Relaxed structures: Fm-3m Pt(100) on I-42m Cu2ZnGeSe4(001)

4 cells of Pt(100) on 1 of Cu2ZnGeSe4(001), with [01-1] along [100]; the film is strained by −0.1% and −0.1% in the plane and +0.2% along its normal. The learned potential PET-MAD placed the film on the substrate, for up to three pairs of terminations. DFT then relaxed up to 6 Å on each side of the interface, with the rest of the substrate held and the rest of the film rigid, and the same atoms of each slab alone.

The interface (Cu8Ge4Pt24Se16Zn4), relaxed in r2SCAN+rVV10:
56
Lattice="5.5615 0 0 0 5.5615 0 0 0 46.08" pbc="T T F"
Cu 2.776 0.016 7
Se 4.402 1.509 7.189
Se 1.171 4.062 7.189
Zn 2.779 2.779 8.601
Ge 5.56 5.56 8.661
Se 1.375 1.36 10.098
Se 4.185 4.201 10.098
Cu 2.781 0 11.44
Cu 0 2.781 11.44
Se 4.144 1.417 12.785
Se 1.417 4.144 12.785
Zn 0 0 14.224
Ge 2.781 2.781 14.224
Se 1.417 1.417 15.663
Se 4.144 4.144 15.663
Cu 2.781 0 17.008
Cu 0 2.781 17.008
Se 4.198 1.363 18.353
Se 1.363 4.198 18.353
Ge 0 0 19.792
Zn 2.781 2.781 19.792
Se 1.363 1.363 21.232
Se 4.198 4.198 21.232
Cu 2.78 0 22.573
Cu 0 2.78 22.564
Se 4.149 1.42 23.905
Se 1.409 4.142 23.905
Zn 5.56 0 25.329
Ge 2.778 2.779 25.393
Se 1.563 1.206 26.807
Se 3.999 4.347 26.807
Cu 5.559 2.774 27.661
Pt 1.413 1.347 29.267
Pt 4.14 4.202 29.267
Pt 4.163 1.385 29.398
Pt 1.39 4.164 29.398
Pt 2.777 2.775 31.304
Pt 5.557 2.775 31.306
Pt 2.776 5.555 31.303
Pt 5.557 5.555 31.305
Pt 4.169 1.389 33.247
Pt 1.384 4.16 33.247
Pt 1.388 1.38 33.281
Pt 4.165 4.169 33.281
Pt 2.777 2.774 35.22
Pt 5.558 2.774 35.22
Pt 2.777 5.555 35.22
Pt 5.558 5.555 35.22
Pt 1.387 1.383 37.183
Pt 4.168 1.383 37.183
Pt 1.387 4.164 37.183
Pt 4.168 4.164 37.183
Pt 2.778 2.776 39.098
Pt 5.559 2.776 39.098
Pt 2.778 5.557 39.098
Pt 5.559 5.557 39.098

The strained slab of Fm-3m Pt(100) alone (Pt24), relaxed in r2SCAN+rVV10:
24
Lattice="5.5615 0 0 0 5.5615 0 0 0 23.04" pbc="T T F"
Pt 1.388 1.382 6.666
Pt 4.169 1.382 6.666
Pt 1.388 4.163 6.667
Pt 4.169 4.163 6.666
Pt 2.778 2.772 8.584
Pt 5.559 2.772 8.584
Pt 2.778 5.553 8.584
Pt 5.559 5.553 8.584
Pt 1.387 1.38 10.535
Pt 4.168 1.381 10.535
Pt 1.387 4.161 10.535
Pt 4.168 4.161 10.535
Pt 2.777 2.77 12.499
Pt 5.558 2.77 12.499
Pt 2.777 5.55 12.499
Pt 5.558 5.55 12.499
Pt 1.387 1.379 14.462
Pt 4.168 1.379 14.462
Pt 1.387 4.16 14.462
Pt 4.168 4.16 14.462
Pt 2.779 2.772 16.377
Pt 5.559 2.772 16.377
Pt 2.779 5.552 16.377
Pt 5.559 5.552 16.377
